Relaxed surfaces of FSrCa (P4/nmm)

Miller indices refer to the conventional cell with roughly a = 4.0 Å, c = 11.6 Å. A slab's termination, or an adsorbate's site, needn't be the most stable one. Unless it was free, the lattice is the bulk crystal's, which may come from another functional.

A (001) slab (4 Ca, 4 F and 4 Sr atoms), relaxed in r2SCAN with the first 4 atoms held:
12
Lattice="4.0683 0 0 0 8.1488 0 0 0 24.2396" pbc="T T F"
Sr 0 2.065 10.528
Sr 0 6.14 10.528
Ca 2.034 0.033 13.747
Ca 2.034 4.108 13.747
Sr 2.034 0.027 7.69
Sr 2.034 4.102 7.69
F 0 0.027 9.056
F 2.034 2.066 9.063
F 0 4.102 9.056
F 2.034 6.141 9.063
Ca 0 2.07 16.433
Ca 0 6.145 16.433

A (102) slab (8 Ca, 8 F and 8 Sr atoms, net moment 0.6 μB), relaxed in r2SCAN:
24
Lattice="4.0683 0 0 0 14.5373 0 0 0 27.2318" pbc="T T F"
F 2.034 1.133 7.75
Sr 0 14.53 8.47
Sr 2.034 3.419 8.641
Ca 0 7.273 8.603
Ca 2.034 10.701 8.77
F 0 2.297 9.363
F 2.034 3.395 11.07
Sr 0 2.221 11.892
Ca 0 9.537 11.919
Sr 2.034 5.722 11.984
Ca 2.034 12.99 11.952
F 0 4.532 12.77
F 2.034 5.708 14.461
Sr 0 4.519 15.248
Ca 2.034 0.704 15.313
Sr 2.034 8.019 15.34
Ca 0 11.788 15.279
F 0 6.845 16.162
F 2.034 7.943 17.869
Ca 0 14.077 18.462
Ca 2.034 2.967 18.629
Sr 0 6.821 18.591
Sr 2.034 10.247 18.762
F 0 9.107 19.481

A (203) slab (24 Ca, 24 F and 24 Sr atoms), relaxed in r2SCAN:
72
Lattice="8.1488 0 0 0.059 27.0295 0 0 0 26.2848" pbc="T T F"
F 0.008 0.034 7.704
F 4.083 0.034 7.704
Sr 2.048 1.252 8.241
Sr 6.122 1.252 8.241
Ca 0.05 4.976 8.256
Ca 4.125 4.976 8.256
Sr 0.066 24.91 8.881
Sr 4.14 24.91 8.881
F 4.092 12.578 9.52
F 8.166 12.578 9.52
Ca 2.121 21.072 9.468
Ca 6.195 21.072 9.468
F 2.103 26.119 9.465
F 6.178 26.119 9.465
Ca 0.081 17.653 9.959
Ca 4.155 17.653 9.959
Sr 2.057 13.773 10.083
Sr 6.132 13.773 10.083
Sr 4.089 10.385 10.663
Sr 8.163 10.385 10.663
Ca 2.062 6.6 11.182
Ca 6.136 6.6 11.182
F 2.05 11.595 11.247
F 6.125 11.595 11.247
F 0.066 25.218 11.307
F 4.141 25.218 11.307
Ca 4.058 3.193 11.585
Ca 8.132 3.193 11.585
Sr 2.101 26.48 11.96
Sr 6.176 26.48 11.96
Sr 0.076 23.044 12.537
Sr 4.151 23.044 12.537
Ca 2.124 19.279 12.917
Ca 6.198 19.279 12.917
F 4.087 10.73 13.097
F 8.161 10.73 13.097
F 2.113 24.303 13.188
F 6.187 24.303 13.188
Ca 4.076 15.754 13.367
Ca 8.15 15.754 13.367
Sr 2.049 11.989 13.748
Sr 6.124 11.989 13.748
Sr 0.024 8.553 14.325
Sr 4.099 8.553 14.325
Ca 2.083 4.81 14.7
Ca 6.158 4.81 14.7
F 2.059 9.815 14.978
F 6.134 9.815 14.978
F 0.075 23.438 15.038
F 4.15 23.438 15.038
Ca 0.005 1.404 15.103
Ca 4.079 1.404 15.103
Sr 2.111 24.648 15.622
Sr 6.186 24.648 15.622
Sr 0.069 21.261 16.202
Sr 4.143 21.261 16.202
Ca 2.045 17.38 16.326
Ca 6.119 17.38 16.326
F 0.022 8.914 16.82
F 4.097 8.914 16.82
Ca 4.079 13.961 16.817
Ca 8.154 13.961 16.817
F 2.108 22.455 16.765
F 6.183 22.455 16.765
Sr 2.06 10.124 17.404
Sr 6.135 10.124 17.404
Ca 2.017 3.028 18.028
Ca 6.091 3.028 18.028
Sr 0.019 6.752 18.044
Sr 4.093 6.752 18.044
F 2.058 7.97 18.581
F 6.133 7.97 18.581

A (103) slab (16 Ca, 16 F and 16 Sr atoms), relaxed in r2SCAN with the first 18 atoms held:
48
Lattice="8.1488 0 0 0.0295 17.1572 0 0 0 26.3969" pbc="T T F"
Ca 2.063 2.325 11.116
Ca 6.137 2.325 11.116
F 0.027 8.479 11.557
F 4.102 8.479 11.557
Sr 0.031 6.034 11.976
Sr 4.106 6.034 11.976
Sr 2.065 9.469 12.559
Sr 6.14 9.469 12.559
F 2.069 7.024 12.978
F 6.143 7.024 12.978
Ca 0.033 13.178 13.419
Ca 4.108 13.178 13.419
Ca 2.093 16.588 13.975
Ca 6.167 16.588 13.975
F 0.027 5.585 14.416
F 4.102 5.585 14.416
Sr 0.031 3.14 14.836
Sr 4.106 3.14 14.836
Ca 0.028 1.765 7.91
Ca 4.103 1.765 7.91
Ca 2.065 5.13 8.43
Ca 6.14 5.13 8.43
F 0.029 11.39 8.726
F 4.103 11.39 8.726
Sr 0.032 8.966 9.14
Sr 4.106 8.966 9.14
Sr 2.066 12.353 9.636
Sr 6.14 12.353 9.636
F 2.068 9.92 10.08
F 6.142 9.92 10.08
Ca 0.055 16.09 10.627
Ca 4.129 16.09 10.627
Sr 2.065 6.595 15.391
Sr 6.14 6.595 15.391
F 2.067 4.164 15.939
F 6.142 4.164 15.939
Ca 0.022 10.349 16.087
Ca 4.096 10.349 16.087
Ca 2.079 13.72 16.705
Ca 6.153 13.72 16.705
F 0.026 2.616 17.284
F 4.101 2.616 17.284
Sr 0.027 0.175 17.695
Sr 4.102 0.175 17.695
Sr 2.063 3.518 18.289
Sr 6.138 3.518 18.289
F 2.066 1.127 18.634
F 6.14 1.127 18.634
